Relaxed structures from a DFT study of these cases:
- Si on Ga's site with added H near the interface of amorphous Al2O3 on amorphous InGaZnO4
- Si on Ga's site near the interface of amorphous Al2O3 on amorphous InGaZnO4

They can include metastable forms and reference structures, such as a clean host or a free molecule. Learned potentials proposed many of the starting structures, and made any amorphous part.

A periodic cell (Al52Ga19In20O158SiZn20, charge +1), relaxed in r2SCAN:
270
Lattice="11 0 0 0 11 0 0 0 25.6374" pbc="T T T"
O 7.574 9.48 0.218
O 0.272 9.911 0.234
Ga 8.301 3.752 0.31
In 2.575 3.949 0.497
Zn 6.944 0.25 0.681
Zn 3.54 0.544 0.671
O 5.703 7.187 0.651
In 9.409 9.085 1.047
Ga 5.694 5.302 1.071
O 8.973 5.327 1.094
In 3.579 7.518 1.073
O 1.392 7.719 1.132
O 5.842 3.226 1.169
In 10.954 6.139 1.167
O 3.839 5.388 1.321
O 3.079 2.199 1.648
O 9.084 2.661 1.607
Zn 10.99 2.888 1.634
O 3.335 9.823 1.601
O 0.404 0.962 1.737
Zn 1.457 9.645 1.835
O 0.934 4.465 2.181
O 5.823 0.285 2.358
O 9.639 7.545 2.532
O 8.786 10.601 2.46
Ga 5.79 2.12 2.568
O 6.396 5.562 2.859
Zn 8.45 5.813 2.948
Ga 10.358 0.307 3.083
O 4.305 7.712 3.083
Ga 2.841 2.031 3.445
Zn 8.854 2.885 3.504
O 0.393 9.732 3.494
In 4.268 9.894 3.489
O 1.039 6.711 3.695
O 7.155 2.103 3.816
O 4.594 2.696 3.89
Zn 4.981 4.708 3.959
Ga 1.331 4.873 3.975
Ga 10.731 7.983 3.966
In 7.371 10.928 4.122
O 2.913 0.379 4.201
Zn 2.861 7.122 4.227
O 9.365 4.554 4.26
In 6.038 7.331 4.282
O 1.632 3.015 4.374
O 10.106 1.473 4.488
O 6.013 9.401 4.489
O 3.203 5.202 4.567
O 7.936 6.9 4.987
Zn 1.578 10.2 5.034
O 2.923 8.831 5.103
Ga 5.736 2.451 5.487
O 6.179 4.261 5.519
O 8.761 10.072 5.474
Zn 0.129 2.966 5.665
O 10.66 8.131 5.77
O 6.63 0.938 5.95
O 0.853 4.927 5.914
In 8.283 4.996 5.959
O 5.077 6.833 6.123
In 2.799 4.084 6.396
In 9.765 0.557 6.478
O 4.172 2.381 6.594
In 8.668 8.238 6.558
O 0.825 10.762 6.74
Zn 0.291 6.555 6.755
In 3.861 8.303 6.879
Zn 2.772 0.972 7.033
O 9.731 2.646 7.038
O 1.512 2.546 7.185
O 4.163 10.432 7.244
Zn 5.651 5.387 7.352
O 9.393 6.317 7.398
In 6.376 10.833 7.641
O 1.735 7.701 7.653
O 7.423 4.425 7.787
O 7.061 8.83 7.775
Ga 0.83 9.323 7.92
O 8.444 0.423 8.147
O 3.999 4.544 8.062
In 8.077 2.555 8.523
Ga 4.416 2.742 8.568
O 6.065 1.878 8.684
O 10.144 9.078 8.669
In 0.216 3.069 8.775
O 4.205 8.349 8.949
Zn 8.51 5.524 9.027
O 3.346 1.188 9.087
Ga 3.89 10.251 9.129
O 5.981 6.096 9.284
O 1.992 9.802 9.372
O 10.946 1.147 9.555
Zn 2.297 7.677 9.634
In 6.28 8.14 9.58
O 9.416 3.818 9.671
O 5.686 10.346 9.818
O 1.631 3.972 10.006
In 9.381 10.917 9.991
Zn 1.674 0.598 10.068
O 8.335 7.086 10.239
Ga 10.009 7.913 10.155
O 4.5 3.47 10.416
Ga 4.736 5.314 10.363
O 0.533 6.95 10.415
Zn 6.11 1.209 10.562
O 8.053 1.47 10.584
O 3.44 6.666 10.835
Ga 2.823 3.095 11.198
O 9.787 9.371 11.331
In 0.988 5.282 11.617
O 2.184 1.454 11.687
In 9.142 2.8 11.746
O 3.424 9.091 11.885
Zn 7.605 6.295 11.982
O 5.753 8.387 12.028
O 5.404 6.004 12.066
Si 4.302 7.451 12.064
O 5.18 1.157 12.222
O 10.93 3.573 12.298
O 8.105 4.529 12.393
Zn 4.965 10.278 12.405
O 2.758 4.38 12.494
O 10.096 0.999 12.763
Ga 0.915 1.267 13.004
Ga 9.794 8.979 13.134
O 8.284 7.784 13.199
Ga 2.233 9.096 13.302
O 0.551 8.24 13.427
Zn 4.286 4.916 13.48
O 3.547 7.2 13.476
O 0.357 5.611 13.625
Ga 5.888 2.016 13.655
O 7.745 2.155 13.705
Ga 6.688 8.403 13.835
O 1.573 10.751 13.855
O 5.829 3.826 13.975
Al 7.718 4.036 14.046
Al 0.027 3.95 14.106
O 6.228 10.156 14.058
O 0.985 2.473 14.337
Al 0.575 6.945 14.669
O 9.506 9.919 14.656
In 9.292 1.063 14.783
O 9.392 3.695 14.855
O 7.474 5.563 15.027
O 3.094 9.152 15.017
O 5.302 1.427 15.349
Al 3.687 7.458 15.329
O 5.734 7.576 15.255
O 4.148 5.653 15.42
O 1.997 6.717 15.617
Al 1.979 10.416 15.615
O 10.2 7.225 15.701
Al 6.171 10.913 15.661
O 3.074 3.377 15.817
Al 5.851 5.652 15.851
O 0.657 4.247 16.031
Al 1.412 2.489 16.077
Al 2.456 5.02 16.081
Al 8.618 6.477 16.095
O 7.809 0.302 16.207
Al 9.837 8.972 16.162
O 2.27 0.973 16.288
O 8.16 8.244 16.343
O 0.517 9.64 16.339
Al 4.599 2.735 16.403
O 10.547 1.839 16.489
Al 9.801 3.526 16.68
O 5.775 4.054 16.77
O 5.518 9.729 16.783
Al 6.507 8.204 16.945
O 8.918 5.098 17.195
O 8.084 2.761 17.266
O 3.94 7.647 17.287
O 6.671 6.368 17.367
Al 7.288 4.265 17.651
O 2.754 10.141 17.665
Al 7.891 1.105 17.781
O 2.497 5.204 17.844
O 4.306 1.914 17.921
Al 4.203 9.286 17.867
O 1.551 2.565 18.042
Al 1.017 9.57 18.049
Al 2.648 1.035 18.133
Al 2.735 6.855 18.354
O 10.327 3.489 18.498
O 1.372 7.933 18.545
O 10.164 9.075 18.456
O 6.477 0.495 18.646
Al 10.888 1.758 18.617
O 9.327 0.772 18.742
Al 1.151 4.28 18.651
O 6.731 8.477 18.717
O 0.884 0.181 18.807
O 0.116 5.727 18.875
Al 9.46 5.028 19.211
Al 7.203 6.763 19.155
Al 10.697 7.417 19.247
O 7.472 4.723 19.345
O 8.944 6.823 19.304
Al 5.118 1.491 19.473
O 4.55 9.321 19.642
Al 9.478 10.258 19.631
Al 6.379 9.945 19.806
O 3.341 0.865 19.877
O 3.457 6.718 19.956
O 1.874 4.225 20.346
O 0.451 1.895 20.425
O 5.946 6.369 20.351
O 5.989 2.784 20.45
O 7.999 10.142 20.505
Al 0.977 0.18 20.7
Al 6.149 4.604 20.799
Al 4.845 7.742 20.758
O 2.07 9.741 20.838
O 5.568 0.334 20.882
O 9.77 4.702 20.939
O 0.109 7.468 20.976
Al 3.757 10.455 20.953
Al 2.944 5.454 21.071
O 10.457 10.326 21.051
Al 1.286 2.977 21.475
O 6.203 8.761 21.462
O 4.376 4.555 21.639
Al 6.599 1.645 21.823
Al 0.052 5.777 21.807
Al 1.661 8.163 21.768
O 3.611 8.235 22.01
Al 7.591 9.602 22.142
O 8.265 2.332 22.25
O 1.817 6.271 22.156
O 7.188 4.845 22.304
Al 8.873 4.185 22.391
O 0.993 0.458 22.514
O 2.686 2.442 22.497
O 0.428 3.961 22.634
O 3.863 10.922 22.761
Al 4.136 3.352 22.92
Al 10.606 10.229 22.855
O 6.986 0.091 23.006
O 9.065 9.07 22.988
O 5.606 2.383 23.128
O 9.786 5.936 23.086
Al 2.459 0.84 23.301
O 0.765 8.848 23.267
O 5.027 6.434 23.595
Al 4.146 7.904 23.637
Al 6.581 5.755 23.709
Al 5.347 10.827 23.746
Al 9.282 7.456 23.766
Al 8.706 1.718 23.873
O 10 0.525 24.177
O 9.312 3.539 24.206
O 7.581 7.163 24.191
O 5.361 9.12 24.249
Al 0.1 3.933 24.331
O 4.057 3.47 24.686
O 2.829 8.049 24.766
O 2.139 0.526 24.961
Al 5.713 2.64 25.022
Al 1.044 8.392 25.009
O 6.697 4.606 25.098
O 5.195 0.806 25.236
O 7.502 1.948 25.181
O 0.997 5.147 25.213
O 10.27 7.658 25.23
Al 6.561 8.221 25.199
O 0.582 2.573 25.343
Al 0.435 0.741 25.498

A periodic cell (Al52Ga19In20O158SiZn20, charge +1), relaxed in HSE06:
270
Lattice="11 0 0 0 11 0 0 0 25.6374" pbc="T T T"
O 7.577 9.467 0.214
O 0.255 9.904 0.221
Ga 8.306 3.755 0.299
In 2.589 3.955 0.491
O 5.694 7.199 0.626
Zn 6.917 0.23 0.652
Zn 3.531 0.553 0.656
In 9.405 9.072 1.039
Ga 5.69 5.316 1.056
O 8.99 5.324 1.078
In 10.962 6.13 1.142
In 3.579 7.526 1.052
O 1.393 7.713 1.108
O 5.837 3.225 1.162
O 3.838 5.404 1.286
O 3.058 2.209 1.639
O 9.082 2.679 1.606
Zn 10.993 2.882 1.607
O 3.333 9.826 1.586
O 0.389 0.95 1.719
Zn 1.455 9.65 1.81
O 0.928 4.465 2.179
O 5.822 0.289 2.333
O 9.659 7.538 2.509
O 8.8 10.568 2.474
Ga 5.808 2.114 2.557
O 6.383 5.577 2.843
Zn 8.45 5.804 2.927
Ga 10.365 0.293 3.077
O 4.303 7.719 3.057
Ga 2.851 2.026 3.438
Zn 8.858 2.865 3.509
O 0.41 9.727 3.483
In 4.269 9.895 3.46
O 1.063 6.706 3.686
O 7.16 2.074 3.811
O 4.607 2.679 3.875
Ga 10.757 7.975 3.933
Zn 4.996 4.689 3.956
Ga 1.353 4.87 3.964
In 7.376 10.919 4.113
O 2.918 0.366 4.168
Zn 2.88 7.115 4.216
O 9.324 4.549 4.26
In 6.022 7.34 4.262
O 1.653 3.014 4.374
O 6.017 9.401 4.429
O 10.123 1.459 4.483
O 3.218 5.191 4.562
O 7.906 6.903 4.967
Zn 1.592 10.188 5.03
O 2.941 8.823 5.097
Ga 5.735 2.435 5.481
O 6.182 4.242 5.512
O 8.75 10.085 5.483
Zn 0.146 2.968 5.674
O 10.639 8.117 5.728
O 6.622 0.922 5.942
O 0.87 4.929 5.898
In 8.258 5.015 5.941
O 5.082 6.851 6.11
In 2.804 4.067 6.38
In 9.776 0.548 6.473
In 8.659 8.229 6.502
O 4.183 2.374 6.589
Zn 0.292 6.565 6.731
O 0.826 10.746 6.738
In 3.861 8.309 6.868
Zn 2.794 0.981 7.051
O 9.761 2.61 7.052
O 1.526 2.551 7.195
O 4.18 10.43 7.233
Zn 5.643 5.385 7.345
O 9.385 6.329 7.363
In 6.408 10.835 7.636
O 1.73 7.72 7.659
O 7.443 4.424 7.769
O 7.093 8.836 7.752
O 4 4.529 8.024
Ga 0.852 9.345 7.954
O 8.462 0.433 8.15
In 8.096 2.56 8.519
Ga 4.44 2.752 8.569
O 6.091 1.893 8.699
O 10.183 9.103 8.721
In 0.227 3.037 8.787
O 4.224 8.351 8.92
Zn 8.547 5.523 9.003
O 3.38 1.19 9.092
Ga 3.922 10.252 9.106
O 5.983 6.098 9.282
O 2.036 9.81 9.386
In 6.288 8.132 9.524
O 10.989 1.129 9.579
Zn 2.31 7.675 9.64
O 9.427 3.803 9.659
O 5.722 10.331 9.775
O 1.605 3.973 10.02
In 9.413 10.917 9.982
Zn 1.723 0.6 10.102
O 8.361 7.076 10.236
Ga 10.021 7.926 10.186
O 4.487 3.506 10.403
Ga 4.764 5.34 10.404
O 0.542 6.958 10.45
Zn 6.157 1.171 10.565
O 8.098 1.459 10.597
O 3.488 6.712 10.844
Ga 2.821 3.126 11.195
O 9.775 9.383 11.356
In 0.973 5.281 11.632
O 2.192 1.489 11.714
In 9.144 2.8 11.771
O 3.429 9.099 11.947
Zn 7.622 6.3 11.987
O 5.436 6.029 12.077
Si 4.322 7.48 12.092
O 5.758 8.412 12.069
O 5.232 1.153 12.233
O 10.914 3.596 12.318
O 8.11 4.526 12.409
O 2.771 4.425 12.469
Zn 4.962 10.289 12.481
O 10.118 1.036 12.822
Ga 0.937 1.288 13.044
O 8.281 7.789 13.219
Ga 9.785 8.978 13.155
Ga 2.219 9.108 13.336
Zn 4.287 4.952 13.493
O 3.586 7.182 13.501
O 0.546 8.248 13.455
O 0.368 5.619 13.641
Ga 5.899 2.031 13.674
O 7.753 2.169 13.736
Ga 6.686 8.406 13.857
O 1.587 10.766 13.89
O 5.83 3.84 13.985
Al 0.026 3.964 14.123
Al 7.724 4.044 14.063
O 6.233 10.156 14.102
O 1.022 2.518 14.349
Al 0.576 6.946 14.69
O 9.504 9.925 14.672
In 9.29 1.067 14.807
O 9.399 3.719 14.874
O 7.477 5.565 15.05
O 3.085 9.142 15.036
Al 3.691 7.454 15.348
O 5.743 7.576 15.28
O 5.307 1.438 15.363
O 4.153 5.654 15.454
O 2.001 6.714 15.629
O 10.194 7.227 15.71
Al 1.986 10.415 15.653
Al 6.176 10.926 15.692
O 3.08 3.385 15.846
Al 5.856 5.65 15.869
Al 1.415 2.504 16.095
O 0.66 4.256 16.062
Al 2.459 5.024 16.106
Al 8.612 6.482 16.119
O 7.811 0.321 16.225
Al 9.838 8.97 16.165
O 2.265 0.982 16.305
Al 4.603 2.741 16.421
O 8.165 8.248 16.367
O 0.513 9.638 16.355
O 10.548 1.851 16.485
Al 9.811 3.536 16.693
O 5.785 4.054 16.787
O 5.522 9.733 16.802
Al 6.506 8.203 16.958
O 8.926 5.105 17.215
O 8.095 2.773 17.287
O 3.939 7.652 17.301
O 6.684 6.366 17.379
Al 7.297 4.275 17.662
O 2.749 10.14 17.657
Al 7.898 1.12 17.798
O 4.307 1.913 17.931
O 2.494 5.213 17.864
Al 4.2 9.289 17.873
Al 2.647 1.04 18.142
O 1.551 2.57 18.055
Al 1.012 9.57 18.063
Al 2.735 6.862 18.366
O 10.335 3.495 18.509
O 10.171 9.077 18.475
Al 10.896 1.765 18.626
O 1.373 7.937 18.561
O 6.483 0.504 18.655
O 9.338 0.778 18.746
Al 1.146 4.286 18.657
O 6.718 8.469 18.729
O 0.888 0.185 18.813
O 0.115 5.733 18.891
Al 9.461 5.035 19.218
Al 7.204 6.76 19.166
O 8.944 6.827 19.312
Al 10.696 7.421 19.26
O 7.47 4.731 19.355
Al 5.119 1.488 19.479
O 4.546 9.328 19.644
Al 9.483 10.267 19.635
Al 6.376 9.946 19.81
O 3.346 0.858 19.877
O 3.466 6.72 19.961
O 0.46 1.897 20.428
O 1.876 4.232 20.351
O 5.949 6.37 20.364
O 5.984 2.788 20.454
O 8.001 10.143 20.497
Al 0.976 0.182 20.704
Al 6.148 4.607 20.807
Al 4.851 7.748 20.757
O 2.064 9.743 20.839
O 5.571 0.338 20.885
O 9.768 4.703 20.943
O 0.105 7.469 20.985
Al 3.751 10.448 20.953
Al 2.947 5.459 21.073
O 10.455 10.335 21.055
Al 1.29 2.982 21.474
O 6.204 8.774 21.454
O 4.372 4.554 21.646
Al 6.601 1.653 21.818
Al 0.053 5.776 21.804
Al 1.656 8.165 21.767
O 3.612 8.249 22.001
O 1.818 6.279 22.15
Al 7.594 9.611 22.133
O 8.26 2.341 22.245
O 7.185 4.845 22.31
Al 8.872 4.195 22.393
O 0.988 0.459 22.513
O 2.681 2.442 22.499
O 0.432 3.968 22.628
O 3.857 10.928 22.752
Al 4.137 3.344 22.917
Al 10.603 10.23 22.854
O 6.994 0.1 22.997
O 9.062 9.071 22.978
O 5.601 2.373 23.125
O 9.785 5.936 23.079
Al 2.453 0.839 23.296
O 0.76 8.85 23.262
O 5.037 6.461 23.581
Al 4.15 7.925 23.628
Al 6.58 5.763 23.708
Al 5.348 10.846 23.721
Al 9.285 7.458 23.753
Al 8.699 1.722 23.862
O 9.989 0.524 24.162
O 9.311 3.541 24.196
O 7.585 7.167 24.179
O 5.367 9.139 24.231
Al 0.101 3.918 24.321
O 4.061 3.469 24.679
O 2.832 8.06 24.755
O 2.127 0.52 24.951
Al 5.714 2.64 25.019
Al 1.04 8.394 24.999
O 6.696 4.621 25.102
O 5.192 0.808 25.22
O 7.501 1.957 25.171
O 1.004 5.116 25.214
O 10.271 7.655 25.216
Al 6.559 8.224 25.175
O 0.564 2.555 25.324
Al 0.422 0.733 25.483

A periodic cell (Al52Ga19In20O158SiZn20, net moment 1 μB), relaxed in HSE06:
270
Lattice="11 0 0 0 11 0 0 0 25.6374" pbc="T T T"
O 7.584 9.472 0.196
O 0.264 9.908 0.204
Ga 8.304 3.767 0.3
In 2.583 3.957 0.488
O 5.69 7.194 0.603
Zn 6.939 0.237 0.666
Zn 3.542 0.556 0.664
In 3.576 7.53 1.049
In 9.411 9.079 1.034
Ga 5.686 5.313 1.055
O 8.985 5.337 1.07
O 1.393 7.718 1.096
O 5.835 3.227 1.152
In 10.963 6.135 1.152
O 3.834 5.408 1.264
O 3.058 2.214 1.632
O 9.085 2.687 1.592
Zn 10.995 2.881 1.611
O 3.336 9.82 1.57
O 0.387 0.949 1.709
Zn 1.457 9.655 1.807
O 0.936 4.465 2.164
O 5.811 0.298 2.314
O 8.793 10.586 2.44
O 9.665 7.545 2.497
Ga 5.804 2.121 2.554
O 6.379 5.571 2.829
Zn 8.446 5.816 2.932
O 4.299 7.714 3.048
Ga 10.359 0.293 3.072
Ga 2.846 2.033 3.434
Zn 8.862 2.867 3.504
O 0.407 9.73 3.472
In 4.264 9.891 3.455
O 1.063 6.707 3.657
O 7.164 2.077 3.792
O 4.602 2.683 3.869
Ga 10.759 7.975 3.928
Zn 4.997 4.695 3.964
Ga 1.349 4.871 3.959
O 2.908 0.363 4.139
In 7.374 10.927 4.106
O 9.338 4.553 4.244
Zn 2.878 7.115 4.22
In 6.02 7.34 4.263
O 1.636 3.014 4.356
O 6.021 9.4 4.401
O 10.118 1.467 4.465
O 3.213 5.191 4.555
O 7.915 6.895 4.939
Zn 1.591 10.193 5.03
O 2.944 8.829 5.087
Ga 5.717 2.439 5.486
O 6.183 4.24 5.507
O 8.763 10.089 5.45
Zn 0.14 2.98 5.672
O 10.646 8.12 5.722
O 6.593 0.916 5.92
O 0.869 4.942 5.886
In 8.272 5.009 5.936
O 5.074 6.849 6.104
In 2.799 4.091 6.394
In 9.776 0.553 6.463
In 8.656 8.233 6.484
O 4.165 2.387 6.589
Zn 0.29 6.57 6.742
O 0.835 10.758 6.74
In 3.855 8.312 6.871
O 9.751 2.624 7.041
Zn 2.771 0.988 7.061
O 1.516 2.571 7.193
O 4.167 10.438 7.243
Zn 5.65 5.392 7.346
O 9.384 6.333 7.355
In 6.389 10.847 7.633
O 1.733 7.721 7.659
O 7.077 8.847 7.722
O 7.441 4.431 7.765
O 4.003 4.542 8.038
Ga 0.853 9.348 7.954
O 8.448 0.441 8.133
In 8.088 2.565 8.511
Ga 4.429 2.757 8.572
O 6.078 1.895 8.69
O 10.182 9.102 8.721
In 0.22 3.046 8.787
O 4.222 8.352 8.927
Zn 8.548 5.529 8.996
O 3.357 1.208 9.096
Ga 3.91 10.256 9.117
O 5.993 6.101 9.284
O 2.028 9.815 9.396
In 6.302 8.142 9.508
O 10.961 1.149 9.612
Zn 2.318 7.678 9.643
O 9.42 3.807 9.665
O 5.695 10.342 9.807
O 1.611 3.967 10.028
In 9.388 10.903 9.964
Zn 1.699 0.606 10.101
O 8.376 7.066 10.248
Ga 10.033 7.923 10.188
O 4.494 3.505 10.413
Ga 4.768 5.342 10.394
O 0.561 6.962 10.463
Zn 6.147 1.185 10.565
O 8.086 1.462 10.599
O 3.485 6.702 10.855
Ga 2.827 3.115 11.197
O 9.793 9.38 11.363
In 0.992 5.282 11.633
O 2.192 1.479 11.723
In 9.155 2.808 11.741
Zn 7.631 6.293 11.979
O 3.425 9.09 11.953
O 5.434 6.024 12.083
Si 4.319 7.471 12.103
O 5.748 8.409 12.115
O 5.227 1.159 12.246
O 10.918 3.6 12.319
O 8.112 4.517 12.421
Zn 4.978 10.287 12.448
O 2.77 4.402 12.487
O 10.115 1.052 12.839
Ga 0.936 1.288 13.047
O 8.283 7.776 13.237
Ga 9.784 8.966 13.15
Ga 2.219 9.108 13.337
Zn 4.294 4.944 13.484
O 3.575 7.172 13.511
O 0.55 8.245 13.473
Ga 5.896 2.027 13.687
O 0.387 5.611 13.655
O 7.745 2.165 13.77
Ga 6.683 8.404 13.859
O 1.582 10.764 13.899
O 5.828 3.837 14.007
Al 0.026 3.957 14.114
Al 7.728 4.033 14.07
O 6.244 10.158 14.111
O 1.022 2.516 14.36
Al 0.585 6.941 14.698
O 9.504 9.919 14.668
In 9.288 1.063 14.808
O 9.408 3.721 14.884
O 3.079 9.136 15.046
O 7.48 5.552 15.064
O 5.745 7.569 15.29
O 5.308 1.432 15.38
Al 3.691 7.447 15.351
O 4.151 5.648 15.461
O 2.002 6.71 15.651
O 10.198 7.22 15.714
Al 1.979 10.409 15.655
Al 6.184 10.921 15.697
O 3.081 3.377 15.859
Al 5.855 5.64 15.87
Al 1.416 2.499 16.103
O 0.665 4.25 16.091
Al 2.464 5.018 16.114
Al 8.617 6.475 16.12
Al 9.837 8.964 16.149
O 7.819 0.311 16.237
O 2.261 0.974 16.314
Al 4.605 2.735 16.431
O 8.17 8.24 16.379
O 0.505 9.636 16.367
O 10.55 1.846 16.5
Al 9.82 3.536 16.696
O 5.782 4.049 16.802
O 5.526 9.73 16.808
Al 6.506 8.195 16.959
O 8.931 5.104 17.224
O 8.097 2.771 17.291
O 3.944 7.648 17.306
O 6.684 6.358 17.387
Al 7.3 4.275 17.663
O 2.746 10.134 17.668
Al 7.901 1.119 17.803
O 4.304 1.906 17.941
O 2.504 5.208 17.873
Al 4.201 9.286 17.873
Al 2.645 1.033 18.149
O 1.554 2.564 18.065
Al 1.009 9.565 18.074
Al 2.738 6.859 18.367
O 10.336 3.493 18.516
O 10.179 9.074 18.502
Al 10.896 1.763 18.626
O 1.375 7.931 18.565
O 6.485 0.501 18.658
Al 1.146 4.285 18.652
O 6.721 8.464 18.731
O 0.887 0.183 18.818
O 9.337 0.778 18.756
O 0.116 5.731 18.892
Al 9.463 5.032 19.221
Al 7.206 6.756 19.168
O 8.945 6.822 19.322
Al 10.696 7.418 19.266
O 7.473 4.724 19.359
Al 5.118 1.48 19.485
O 4.549 9.323 19.644
Al 9.486 10.268 19.645
Al 6.378 9.941 19.811
O 3.344 0.849 19.886
O 3.47 6.72 19.964
O 1.874 4.234 20.35
O 0.46 1.897 20.433
O 5.95 6.364 20.361
O 5.987 2.78 20.453
O 8.002 10.141 20.5
Al 0.978 0.184 20.709
Al 6.149 4.6 20.804
Al 4.856 7.743 20.759
O 2.057 9.738 20.834
O 5.572 0.331 20.886
O 9.773 4.697 20.945
O 0.106 7.463 20.99
Al 3.749 10.433 20.959
Al 2.949 5.456 21.071
O 10.454 10.343 21.065
Al 1.292 2.984 21.474
O 6.21 8.767 21.451
O 4.373 4.546 21.635
Al 6.603 1.647 21.819
Al 0.059 5.771 21.808
Al 1.656 8.165 21.767
O 3.616 8.266 21.995
O 1.826 6.282 22.149
Al 7.594 9.608 22.136
O 8.261 2.339 22.242
O 7.185 4.844 22.305
Al 8.87 4.196 22.393
O 0.998 0.457 22.516
O 2.686 2.442 22.492
O 0.444 3.976 22.629
O 3.86 10.928 22.753
Al 4.14 3.343 22.913
Al 10.606 10.233 22.861
O 6.992 0.097 22.994
O 9.064 9.071 22.977
O 5.604 2.373 23.119
O 9.784 5.937 23.075
Al 2.46 0.843 23.299
O 0.763 8.85 23.257
O 5.035 6.459 23.543
Al 4.152 7.925 23.621
Al 6.576 5.764 23.702
Al 5.35 10.845 23.725
Al 9.284 7.458 23.753
Al 8.705 1.73 23.863
O 9.992 0.529 24.156
O 9.313 3.546 24.186
O 7.582 7.169 24.167
O 5.37 9.136 24.223
Al 0.101 3.926 24.321
O 4.061 3.471 24.671
O 2.832 8.055 24.742
O 2.137 0.531 24.953
Al 5.714 2.639 25.016
Al 1.042 8.393 24.996
O 6.695 4.622 25.09
O 5.195 0.811 25.214
O 7.503 1.959 25.164
O 1 5.128 25.208
O 10.272 7.658 25.209
Al 6.563 8.228 25.172
O 0.565 2.56 25.316
Al 0.43 0.738 25.483
